Relaxed structures from a DFT study of Mg on Al's site in Al2O3 (R-3c)

They can include metastable forms and reference structures, such as a clean host or a free molecule. Learned potentials proposed many of the starting structures, and made any amorphous part.

A periodic cell (Al75MgO114, charge +1, net moment 2 μB), relaxed in HSE06:
190
Lattice="4.7529 10.9763 -4.3267 7.1293 -9.6043 -4.3267 -11.8822 -1.372 -4.3267" pbc="T T T"
O 1.513 -0.023 -12.089
O -0.745 -1.497 -11.886
O -0.92 1.365 -11.896
Al -0.077 -0.018 -11.016
Al -0.008 -2.754 -10.567
Al -2.39 1.381 -10.581
Al 2.413 1.456 -10.474
O 0.743 1.245 -9.768
O 5.452 1.265 -9.757
O -1.649 -5.366 -9.731
O -3.836 -4.114 -9.735
O 0.918 -4.109 -9.719
O 3.101 -2.861 -9.73
O -1.656 -2.849 -9.732
O -4.028 -1.261 -9.737
O 0.722 -1.258 -9.746
O 5.462 -1.265 -9.734
O -1.463 0.009 -9.725
O 3.253 -0.011 -9.72
O -4.027 1.254 -9.742
O -1.645 2.853 -9.739
O 3.136 2.901 -9.726
O -3.841 4.109 -9.725
O 0.927 4.116 -9.743
O -1.647 5.367 -9.738
Al -4.755 -5.489 -8.896
Al -2.385 -1.371 -8.886
Al 2.366 -1.385 -8.878
Al 7.122 -1.37 -8.895
Al -4.758 2.719 -8.92
Al 0.002 2.75 -8.899
Al 4.777 2.755 -8.875
Al -2.349 6.842 -8.894
Al -0.043 -5.418 -8.82
Al -4.698 8.126 -8.468
Al -4.751 -8.233 -8.411
Al -2.394 -4.099 -8.41
Al 2.383 -4.119 -8.401
Al -4.754 -0.009 -8.413
Al 0.002 -0.009 -8.394
Al 4.744 -0.001 -8.403
Al 9.49 -0.001 -8.417
Al -2.37 4.112 -8.421
Al 2.382 4.139 -8.403
O -3.1 -8.37 -7.561
O -5.478 -6.751 -7.572
O -3.311 -5.474 -7.573
O 1.452 -5.488 -7.581
O -5.485 -4.229 -7.57
O -0.742 -4.179 -7.56
O 4.028 -4.228 -7.57
O -3.111 -2.625 -7.566
O 1.647 -2.631 -7.567
O 6.399 -2.631 -7.575
O -5.673 -1.383 -7.585
O -0.924 -1.365 -7.568
O 3.827 -1.375 -7.568
O 8.578 -1.372 -7.572
O -3.103 -0.111 -7.572
O 1.643 -0.114 -7.569
O 6.396 -0.109 -7.579
O -5.472 1.485 -7.58
O -0.713 1.484 -7.585
O 4.021 1.487 -7.577
O 8.779 1.483 -7.568
O -3.277 2.731 -7.589
O 1.463 2.742 -7.589
O 6.209 2.746 -7.571
O -0.723 4.004 -7.578
O 4.029 4.01 -7.562
O 8.78 4.007 -7.567
O -7.86 5.593 -7.564
O -3.107 5.583 -7.572
O 1.646 5.606 -7.562
O -5.673 6.836 -7.576
O -0.923 6.859 -7.572
O -3.112 8.083 -7.569
O -1.112 -9.791 -7.524
O -0.76 -6.645 -7.548
O -5.498 3.993 -7.538
Al -7.124 -6.86 -6.737
Al 2.387 -6.86 -6.732
Al -2.386 -6.822 -6.738
Al -4.756 -2.746 -6.728
Al -0.002 -2.727 -6.716
Al 4.754 -2.745 -6.731
Al 9.497 -2.742 -6.726
Al -7.145 1.319 -6.739
Al -2.347 1.354 -6.732
Al 2.375 1.371 -6.731
Al 7.127 1.368 -6.733
Al -4.749 5.493 -6.705
Al 0.001 5.489 -6.728
Al 4.75 5.492 -6.73
Al -2.397 9.558 -6.713
Al 2.376 -9.593 -6.262
Al -4.754 -5.483 -6.253
Al -7.111 -1.377 -6.264
Al 7.127 -1.373 -6.253
Al -4.639 2.741 -6.303
Al 0.005 2.75 -6.253
Al 7.127 6.848 -6.256
Al -0.014 -5.483 -6.222
Al 4.757 -5.49 -6.248
Al -2.387 -1.373 -6.24
Al 2.379 -1.375 -6.244
Al -9.504 2.745 -6.25
Al 4.749 2.745 -6.245
Al -2.377 6.839 -6.245
Al 2.371 6.86 -6.243
O -6.354 2.788 -5.552
O -6.381 0.123 -5.46
O -8.601 1.368 -5.458
O 3.109 -8.121 -5.393
O 0.926 -6.855 -5.405
O 5.679 -6.862 -5.406
O -1.661 -5.576 -5.384
O 3.106 -5.599 -5.41
O 7.86 -5.602 -5.404
O -8.763 -4.023 -5.422
O -4.031 -4.001 -5.405
O 0.727 -4 -5.4
O 5.481 -4.007 -5.408
O -6.212 -2.748 -5.409
O -1.458 -2.731 -5.394
O 3.295 -2.747 -5.405
O -8.77 -1.506 -5.433
O -4.034 -1.478 -5.404
O 0.73 -1.482 -5.403
O 5.48 -1.488 -5.418
O -1.644 0.111 -5.413
O 3.101 0.111 -5.415
O -3.82 1.376 -5.416
O 0.921 1.373 -5.416
O 5.672 1.372 -5.413
O -1.642 2.629 -5.416
O 3.103 2.635 -5.41
O -4.005 4.228 -5.415
O 0.729 4.23 -5.414
O 5.479 4.231 -5.405
O -1.451 5.484 -5.408
O 3.296 5.486 -5.4
O 5.483 6.748 -5.396
O 0.723 6.751 -5.405
O 3.1 8.343 -5.401
O 0.911 9.607 -5.411
Al 4.753 -8.235 -4.569
Al -2.387 -4.099 -4.556
Al 2.378 -4.118 -4.57
Al -9.498 0.009 -4.63
Al -4.77 0.02 -4.57
Al 0.001 0.002 -4.573
Al 4.753 -0.007 -4.581
Al -2.363 4.113 -4.561
Al 2.367 4.112 -4.568
Al 4.73 8.214 -4.543
Al 2.383 -6.858 -4.089
Al 4.757 -2.752 -4.093
Al -4.758 -2.73 -4.085
Al -0.003 -2.743 -4.078
Al -2.377 1.368 -4.081
Al 2.372 1.374 -4.097
Al 0.004 5.493 -4.085
Al 4.736 5.48 -4.091
Mg -7.205 1.292 -3.941
O -5.513 -1.253 -3.251
O 4.035 -1.269 -3.26
O -3.281 -0.015 -3.251
O 4.02 1.24 -3.267
O 1.642 2.858 -3.26
O 1.648 -5.374 -3.242
O -0.923 -4.109 -3.231
O 3.829 -4.121 -3.245
O -3.111 -2.854 -3.24
O 1.644 -2.846 -3.228
O -0.72 -1.26 -3.231
O 1.454 0.001 -3.247
O -5.396 1.269 -3.244
O -0.725 1.263 -3.248
O -3.089 2.861 -3.244
O -0.915 4.121 -3.245
O 3.848 4.109 -3.233
O 1.653 5.374 -3.243
Al -2.38 -1.374 -2.403
Al 2.401 -1.359 -2.442
Al 0.001 2.752 -2.409
Al -0.017 0.012 -1.939
O -1.649 -0.114 -1.077
O 0.726 1.481 -1.089
O 0.91 -1.357 -1.049

A periodic cell (Al75MgO114, net moment 1 μB), relaxed in HSE06:
190
Lattice="4.7529 10.9763 -4.3267 7.1293 -9.6043 -4.3267 -11.8822 -1.372 -4.3267" pbc="T T T"
O -0.729 -1.484 -11.903
O 1.642 0.106 -11.901
O -0.919 1.368 -11.899
Al -0.004 -0.001 -11.061
Al -0.004 -2.737 -10.586
Al -2.373 1.371 -10.571
Al 2.368 1.361 -10.584
O 0.914 -4.103 -9.758
O -1.648 -5.374 -9.738
O -3.835 -4.118 -9.738
O 3.102 -2.855 -9.734
O -1.656 -2.85 -9.745
O -4.026 -1.262 -9.734
O 0.724 -1.258 -9.738
O 5.479 -1.268 -9.73
O -1.455 0.001 -9.734
O 3.295 -0.006 -9.732
O 5.467 1.248 -9.724
O -4.025 1.259 -9.731
O 0.726 1.259 -9.739
O 3.088 2.841 -9.728
O -1.647 2.856 -9.73
O -3.831 4.116 -9.732
O 0.918 4.116 -9.742
O -1.647 5.377 -9.732
Al -4.757 -5.493 -8.898
Al 0.003 -5.473 -8.915
Al -2.378 -1.368 -8.894
Al 2.369 -1.374 -8.894
Al 7.134 -1.371 -8.896
Al -4.746 2.744 -8.886
Al -0.002 2.741 -8.897
Al -2.377 6.86 -8.891
Al 4.693 2.644 -8.841
Al -4.758 -8.236 -8.418
Al -2.397 -4.106 -8.422
Al 2.369 -4.109 -8.408
Al -4.751 -0.001 -8.407
Al 0.001 0.003 -8.418
Al 4.755 -0.037 -8.411
Al 9.504 -0.001 -8.416
Al -2.372 4.117 -8.409
Al 2.356 4.127 -8.439
Al -4.754 8.231 -8.415
O -0.938 -9.615 -7.572
O -3.11 -8.347 -7.574
O -5.481 -6.749 -7.571
O -0.733 -6.747 -7.559
O -3.303 -5.488 -7.577
O 1.366 -5.406 -7.589
O -5.481 -4.227 -7.571
O -0.772 -4.189 -7.578
O 4.018 -4.23 -7.564
O -3.114 -2.623 -7.574
O 1.642 -2.618 -7.575
O 6.403 -2.629 -7.572
O -5.676 -1.374 -7.572
O -0.927 -1.36 -7.574
O 3.83 -1.382 -7.567
O 8.584 -1.373 -7.575
O -3.104 -0.104 -7.568
O 1.649 -0.108 -7.573
O 6.401 -0.114 -7.569
O -5.479 1.485 -7.571
O -0.719 1.485 -7.58
O 4.023 1.463 -7.556
O 8.786 1.475 -7.558
O -3.296 2.746 -7.57
O 1.466 2.749 -7.576
O 6.198 2.738 -7.557
O -5.479 4.004 -7.57
O -0.718 4.008 -7.579
O 4.04 4.022 -7.609
O -7.858 5.601 -7.581
O -3.105 5.597 -7.568
O 1.651 5.603 -7.578
O -5.674 6.862 -7.579
O -0.922 6.855 -7.572
O -3.107 8.116 -7.571
O 8.795 3.999 -7.55
Mg 2.444 -6.842 -6.857
Al -7.123 -6.857 -6.723
Al -2.388 -6.865 -6.742
Al 4.754 -2.756 -6.726
Al -4.758 -2.741 -6.728
Al -0.007 -2.718 -6.735
Al 9.508 -2.741 -6.735
Al -7.126 1.368 -6.727
Al -2.368 1.38 -6.73
Al 2.371 1.369 -6.724
Al 7.138 1.366 -6.728
Al -4.756 5.49 -6.727
Al 0.002 5.489 -6.73
Al 4.764 5.506 -6.721
Al -2.378 9.598 -6.736
Al -4.756 -5.483 -6.255
Al -0.049 -5.413 -6.316
Al -7.132 -1.376 -6.251
Al 7.127 -1.374 -6.251
Al -9.503 2.745 -6.252
Al 0.011 2.75 -6.259
Al 2.379 6.864 -6.255
Al 2.366 -9.587 -6.246
Al 4.744 -5.5 -6.247
Al -2.387 -1.363 -6.248
Al 2.379 -1.373 -6.25
Al -4.749 2.744 -6.242
Al 4.782 2.734 -6.218
Al -2.377 6.853 -6.248
Al 7.14 6.864 -6.248
O 5.677 -6.866 -5.402
O -1.664 -5.589 -5.423
O 3.113 -5.589 -5.355
O 7.863 -5.601 -5.407
O -8.778 -4.003 -5.406
O -4.027 -4.002 -5.41
O 0.715 -3.997 -5.409
O 5.478 -4.007 -5.405
O -6.212 -2.748 -5.41
O -1.46 -2.732 -5.407
O 3.295 -2.742 -5.403
O -8.781 -1.486 -5.41
O -4.031 -1.48 -5.404
O 0.728 -1.479 -5.41
O 5.48 -1.487 -5.407
O -6.41 0.104 -5.423
O -1.644 0.114 -5.409
O 3.106 0.113 -5.408
O -8.587 1.373 -5.406
O -3.833 1.376 -5.397
O 0.932 1.377 -5.412
O 5.679 1.363 -5.399
O -6.402 2.631 -5.404
O -1.627 2.632 -5.44
O 3.118 2.643 -5.424
O -4.028 4.227 -5.396
O 0.741 4.232 -5.417
O 5.484 4.23 -5.407
O -1.449 5.488 -5.41
O 3.305 5.484 -5.422
O 5.487 6.748 -5.411
O 0.733 6.75 -5.411
O 3.105 8.344 -5.412
O 0.919 9.606 -5.409
O 3.069 -8.144 -5.342
O 0.75 -6.821 -5.253
Al 4.749 -8.241 -4.564
Al -2.381 -4.104 -4.569
Al 2.378 -4.12 -4.569
Al -9.511 -0.003 -4.571
Al -4.77 0 -4.554
Al 0.006 0.003 -4.567
Al 4.753 -0.008 -4.562
Al -2.351 4.107 -4.563
Al 2.382 4.118 -4.569
Al 4.754 8.234 -4.572
Al 2.427 -6.869 -4.077
Al -4.756 -2.748 -4.085
Al -0.002 -2.74 -4.088
Al 4.751 -2.748 -4.084
Al -7.141 1.363 -4.085
Al -2.354 1.372 -4.093
Al 2.379 1.369 -4.084
Al 0.013 5.496 -4.086
Al 4.758 5.488 -4.081
O -0.705 1.255 -3.252
O 4.024 1.261 -3.25
O -2.953 2.874 -3.285
O 1.658 2.857 -3.25
O 1.664 5.381 -3.251
O 1.646 -5.391 -3.249
O -0.919 -4.115 -3.248
O 3.833 -4.109 -3.226
O -3.103 -2.855 -3.247
O 1.647 -2.861 -3.245
O -5.482 -1.29 -3.237
O -0.729 -1.259 -3.246
O 4.024 -1.262 -3.245
O -3.3 0.014 -3.238
O 1.462 -0.005 -3.249
O -5.545 1.177 -3.242
O -0.876 4.145 -3.24
O 3.838 4.115 -3.246
Al -2.383 -1.365 -2.405
Al 2.375 -1.375 -2.405
Al 0.002 2.752 -2.411
Al 0 0.002 -1.927
O 0.92 -1.372 -1.087
O -1.65 -0.111 -1.084
O 0.73 1.483 -1.086

A periodic cell (Al75MgO114, charge -1), relaxed in HSE06:
190
Lattice="4.7529 10.9763 -4.3267 7.1293 -9.6043 -4.3267 -11.8822 -1.372 -4.3267" pbc="T T T"
O -0.732 -1.485 -11.892
O 1.647 0.112 -11.898
O -0.921 1.374 -11.9
Al -0.001 0 -11.056
Al 0.003 -2.744 -10.574
Al -2.375 1.373 -10.577
Al 2.376 1.372 -10.58
O -1.651 -5.375 -9.732
O -3.833 -4.108 -9.726
O 0.919 -4.119 -9.733
O -1.646 -2.854 -9.733
O 3.1 -2.857 -9.739
O -4.018 -1.259 -9.738
O 0.728 -1.262 -9.737
O 5.481 -1.259 -9.738
O -1.455 -0.001 -9.738
O 3.298 -0.001 -9.742
O -4.019 1.262 -9.734
O 0.726 1.26 -9.742
O 5.481 1.262 -9.737
O -1.649 2.859 -9.739
O 3.104 2.857 -9.742
O -3.832 4.116 -9.735
O 0.919 4.116 -9.737
O -1.651 5.379 -9.733
Al -4.757 -5.481 -8.886
Al -0.002 -5.492 -8.894
Al -2.374 -1.37 -8.89
Al 2.376 -1.37 -8.892
Al 7.126 -1.37 -8.89
Al -4.752 2.742 -8.892
Al 0.001 2.742 -8.892
Al 4.75 2.743 -8.892
Al -2.38 6.863 -8.894
Al -4.751 -8.227 -8.416
Al -2.375 -4.118 -8.412
Al 2.375 -4.116 -8.414
Al -4.756 -0.008 -8.41
Al 0.006 0.004 -8.409
Al 4.746 0.004 -8.409
Al 9.505 0.003 -8.412
Al -2.376 4.117 -8.414
Al 2.376 4.109 -8.409
Al -4.76 8.232 -8.416
O -0.922 -9.605 -7.571
O -3.104 -8.343 -7.571
O -5.484 -6.748 -7.564
O -0.727 -6.75 -7.573
O -3.297 -5.484 -7.565
O 1.456 -5.489 -7.572
O -5.482 -4.232 -7.568
O -0.725 -4.229 -7.572
O 4.02 -4.227 -7.571
O -3.095 -2.636 -7.568
O 1.647 -2.637 -7.574
O 6.401 -2.63 -7.571
O -5.637 -1.397 -7.575
O -0.919 -1.371 -7.572
O 3.837 -1.389 -7.595
O 8.582 -1.362 -7.568
O -3.103 -0.113 -7.571
O 1.653 -0.116 -7.584
O 6.399 -0.11 -7.572
O -5.465 1.488 -7.568
O -0.746 1.487 -7.595
O 4.026 1.49 -7.584
O 8.777 1.487 -7.572
O -3.295 2.748 -7.571
O 1.449 2.742 -7.584
O 6.212 2.746 -7.574
O -5.481 4.006 -7.572
O -0.732 4.008 -7.574
O 4.036 4.018 -7.596
O 8.778 4.006 -7.572
O -7.854 5.601 -7.568
O -3.106 5.599 -7.572
O 1.647 5.597 -7.572
O -5.673 6.857 -7.564
O -0.924 6.858 -7.572
O -3.107 8.12 -7.573
Al -7.131 -6.859 -6.729
Al -2.377 -6.86 -6.729
Al 2.377 -6.86 -6.729
Al -4.744 -2.75 -6.729
Al 0.003 -2.744 -6.726
Al 4.752 -2.742 -6.73
Al 9.505 -2.733 -6.729
Al -7.121 1.367 -6.733
Al -2.375 1.371 -6.73
Al 2.376 1.372 -6.677
Al 7.127 1.375 -6.727
Al -4.754 5.487 -6.729
Al -0.002 5.485 -6.727
Al 4.75 5.487 -6.73
Al -2.377 9.604 -6.729
Al 4.752 -5.485 -6.25
Al -7.116 -1.361 -6.257
Al 2.382 -1.368 -6.254
Al -4.75 2.743 -6.25
Al 0 2.737 -6.254
Al 4.746 2.747 -6.254
Al -9.523 2.751 -6.257
Al 7.126 6.858 -6.25
Al 2.374 -9.602 -6.248
Al -4.755 -5.491 -6.248
Al -0.001 -5.49 -6.25
Al -2.372 -1.371 -6.245
Al 7.126 -1.368 -6.245
Al -2.379 6.861 -6.25
Al 2.374 6.855 -6.245
O 3.14 0.078 -5.467
O 0.873 1.357 -5.467
O 3.114 2.681 -5.467
O 3.107 -8.12 -5.407
O 0.923 -6.862 -5.412
O 5.67 -6.856 -5.407
O -1.651 -5.6 -5.412
O 3.103 -5.6 -5.408
O 7.847 -5.585 -5.381
O -8.78 -4.009 -5.407
O -4.026 -4.008 -5.406
O 0.726 -4.011 -5.408
O 5.478 -4.002 -5.406
O -1.458 -2.752 -5.411
O 3.295 -2.751 -5.412
O -6.206 -2.744 -5.405
O -8.779 -1.487 -5.408
O -4.018 -1.487 -5.4
O 0.724 -1.496 -5.413
O 5.481 -1.485 -5.407
O -6.384 0.112 -5.381
O -1.651 0.111 -5.407
O -8.583 1.373 -5.408
O -3.83 1.372 -5.406
O 5.685 1.376 -5.413
O -6.397 2.633 -5.407
O -1.655 2.637 -5.412
O -4.026 4.228 -5.408
O 0.718 4.236 -5.413
O 5.487 4.23 -5.412
O -1.461 5.493 -5.408
O 3.297 5.49 -5.407
O 5.479 6.746 -5.406
O 0.722 6.754 -5.411
O 3.097 8.339 -5.4
O 0.918 9.606 -5.407
Al 4.756 -8.232 -4.568
Al -2.377 -4.12 -4.563
Al 2.373 -4.116 -4.566
Al -9.506 0 -4.576
Al -4.745 0 -4.56
Al 0.022 0.009 -4.567
Al 4.733 0.015 -4.567
Al -2.376 4.118 -4.566
Al 2.372 4.092 -4.567
Al 4.748 8.225 -4.56
Al 2.376 -6.862 -4.087
Al -4.756 -2.746 -4.086
Al -0.006 -2.738 -4.083
Al 4.749 -2.737 -4.088
Al -7.126 1.367 -4.09
Al -2.369 1.371 -4.088
Al 0.008 5.49 -4.083
Al 4.747 5.482 -4.088
Mg 2.376 1.372 -4.017
O 1.65 -5.381 -3.244
O -0.924 -4.117 -3.244
O 3.832 -4.117 -3.245
O -3.113 -2.863 -3.241
O 1.644 -2.872 -3.241
O -5.479 -1.263 -3.238
O -0.769 -1.28 -3.248
O 4.022 -1.267 -3.243
O 1.379 -0.092 -3.209
O -3.301 0.002 -3.241
O 4.142 1.241 -3.209
O -5.479 1.263 -3.238
O -0.733 1.266 -3.244
O -3.106 2.855 -3.245
O 1.606 2.967 -3.209
O -0.934 4.128 -3.242
O 3.839 4.117 -3.244
O 1.651 5.421 -3.248
Al -2.387 -1.378 -2.402
Al 2.368 -1.377 -2.406
Al -0.001 2.754 -2.406
Al 0.002 -0.018 -1.931
O 0.912 -1.388 -1.055
O -1.65 -0.114 -1.079
O 0.725 1.486 -1.082

A periodic cell (Al75MgO114, charge +1, net moment 2 μB), relaxed in DD-r2SCAN (32.2% exact exchange):
190
Lattice="4.7188 10.8976 -4.2966 7.0782 -9.5354 -4.2966 -11.797 -1.3622 -4.2966" pbc="T T T"
O 1.498 -0.027 -11.986
O -0.735 -1.479 -11.808
O -0.91 1.352 -11.811
Al -0.094 -0.018 -10.919
Al -0.005 -2.735 -10.503
Al -2.378 1.375 -10.508
Al 2.399 1.459 -10.395
O -1.632 -5.326 -9.661
O -3.807 -4.086 -9.67
O 0.909 -4.084 -9.656
O -1.642 -2.826 -9.668
O 3.077 -2.84 -9.667
O -3.999 -1.252 -9.671
O 5.421 -1.254 -9.67
O 0.714 -1.249 -9.678
O -1.459 0.012 -9.652
O 3.224 -0.009 -9.658
O -4 1.249 -9.673
O 0.739 1.237 -9.698
O 5.412 1.258 -9.691
O -1.628 2.832 -9.674
O 3.118 2.887 -9.654
O -3.804 4.079 -9.669
O 0.922 4.088 -9.674
O -1.629 5.329 -9.672
Al -4.723 2.713 -8.86
Al -4.72 -5.452 -8.835
Al -2.37 -1.361 -8.822
Al 2.348 -1.375 -8.819
Al 7.071 -1.359 -8.836
Al 0.004 2.732 -8.835
Al 4.746 2.737 -8.811
Al -2.329 6.791 -8.833
Al -0.048 -5.363 -8.741
Al -4.714 -8.176 -8.35
Al -2.381 -4.066 -8.354
Al 2.368 -4.088 -8.351
Al -4.721 -0.005 -8.355
Al 9.424 -0.001 -8.362
Al -2.348 4.083 -8.368
Al -4.668 8.055 -8.432
Al 0.002 -0.008 -8.329
Al 4.711 -0.001 -8.35
Al 2.367 4.113 -8.343
O -1.108 -9.718 -7.473
O -3.075 -8.306 -7.504
O -5.436 -6.704 -7.521
O -0.755 -6.594 -7.491
O -3.285 -5.432 -7.521
O 1.442 -5.445 -7.528
O -5.445 -4.198 -7.52
O 4 -4.197 -7.522
O -0.741 -4.143 -7.505
O -3.09 -2.604 -7.515
O 1.634 -2.613 -7.519
O 6.355 -2.613 -7.525
O -5.633 -1.373 -7.533
O -0.918 -1.354 -7.514
O 3.801 -1.364 -7.521
O 8.519 -1.362 -7.521
O -3.083 -0.108 -7.519
O 1.632 -0.111 -7.517
O 6.35 -0.107 -7.529
O -5.436 1.476 -7.522
O -0.706 1.474 -7.53
O 3.993 1.476 -7.526
O 8.717 1.472 -7.516
O -3.245 2.711 -7.542
O 1.456 2.723 -7.536
O 6.168 2.725 -7.519
O -5.438 3.965 -7.502
O -0.715 3.977 -7.525
O 4.002 3.983 -7.508
O 8.721 3.977 -7.518
O -3.079 5.543 -7.523
O -7.8 5.555 -7.515
O 1.634 5.566 -7.508
O -5.63 6.787 -7.528
O -0.915 6.813 -7.519
O -3.097 8.027 -7.522
Al -7.071 -6.81 -6.693
Al -2.368 -6.768 -6.688
Al 2.371 -6.808 -6.686
Al -4.722 -2.725 -6.682
Al -0.001 -2.705 -6.668
Al 4.721 -2.726 -6.687
Al 9.434 -2.72 -6.682
Al -7.096 1.289 -6.695
Al -2.329 1.345 -6.685
Al 2.361 1.362 -6.684
Al 7.076 1.357 -6.686
Al -4.714 5.448 -6.671
Al 0.001 5.452 -6.681
Al 4.719 5.454 -6.681
Al -2.384 9.491 -6.672
Al -4.601 2.732 -6.279
Al 2.358 -9.524 -6.223
Al 4.726 -5.451 -6.206
Al -4.718 -5.442 -6.211
Al -0.014 -5.443 -6.173
Al -7.063 -1.376 -6.221
Al -2.37 -1.361 -6.197
Al 2.363 -1.365 -6.205
Al 7.077 -1.363 -6.212
Al -9.431 2.729 -6.206
Al 0.007 2.732 -6.209
Al 4.717 2.726 -6.202
Al -2.361 6.791 -6.205
Al 2.357 6.811 -6.2
Al 7.08 6.795 -6.221
O -6.304 2.763 -5.476
O 3.088 -8.063 -5.359
O 0.921 -6.805 -5.367
O 5.643 -6.816 -5.368
O 3.087 -5.558 -5.375
O 7.809 -5.565 -5.366
O -8.692 -4.003 -5.392
O -4.001 -3.971 -5.369
O 0.722 -3.972 -5.365
O 5.445 -3.979 -5.374
O -6.167 -2.73 -5.372
O -1.448 -2.71 -5.357
O 3.273 -2.728 -5.374
O -8.71 -1.496 -5.393
O -4.005 -1.465 -5.368
O 0.726 -1.47 -5.369
O 5.442 -1.477 -5.382
O -6.34 0.115 -5.424
O -1.633 0.113 -5.375
O 3.081 0.109 -5.381
O -8.536 1.36 -5.42
O -3.797 1.374 -5.383
O 0.915 1.364 -5.378
O 5.631 1.362 -5.375
O -1.628 2.612 -5.378
O 3.084 2.617 -5.37
O -3.974 4.197 -5.381
O 0.727 4.2 -5.375
O 5.442 4.198 -5.369
O -1.44 5.446 -5.372
O 3.276 5.447 -5.359
O 0.72 6.704 -5.368
O 5.447 6.698 -5.366
O 3.078 8.283 -5.366
O 0.903 9.539 -5.376
O -1.648 -5.532 -5.345
Al -9.415 0.017 -4.599
Al 4.721 -8.177 -4.538
Al -2.37 -4.067 -4.523
Al 2.362 -4.088 -4.541
Al -4.738 0.023 -4.542
Al 0.001 0.002 -4.539
Al 4.719 -0.009 -4.55
Al -2.344 4.084 -4.529
Al 2.355 4.085 -4.534
Al 4.704 8.159 -4.528
Al 2.369 -6.81 -4.063
Al -4.723 -2.708 -4.058
Al -0.002 -2.724 -4.051
Al 4.724 -2.733 -4.068
Al -2.359 1.36 -4.054
Al 2.354 1.362 -4.072
Al 4.719 5.443 -4.06
Al 0.007 5.453 -4.058
Mg -7.157 1.282 -3.91
O 1.638 -5.339 -3.223
O -0.915 -4.08 -3.209
O 3.807 -4.093 -3.229
O -3.09 -2.831 -3.218
O 1.637 -2.833 -3.219
O -0.717 -1.251 -3.214
O 4.002 -1.263 -3.238
O -5.475 -1.242 -3.23
O -3.259 -0.013 -3.231
O 1.444 0 -3.228
O 3.987 1.225 -3.246
O -5.36 1.267 -3.228
O -0.717 1.253 -3.223
O -3.066 2.841 -3.222
O 1.637 2.836 -3.235
O -0.904 4.091 -3.222
O 3.839 4.082 -3.194
O 1.647 5.335 -3.22
Al -2.362 -1.362 -2.389
Al 2.373 -1.357 -2.427
Al 0.004 2.73 -2.39
Al -0.009 -0.001 -1.922
O 0.915 -1.362 -1.058
O -1.634 -0.114 -1.071
O 0.728 1.458 -1.068
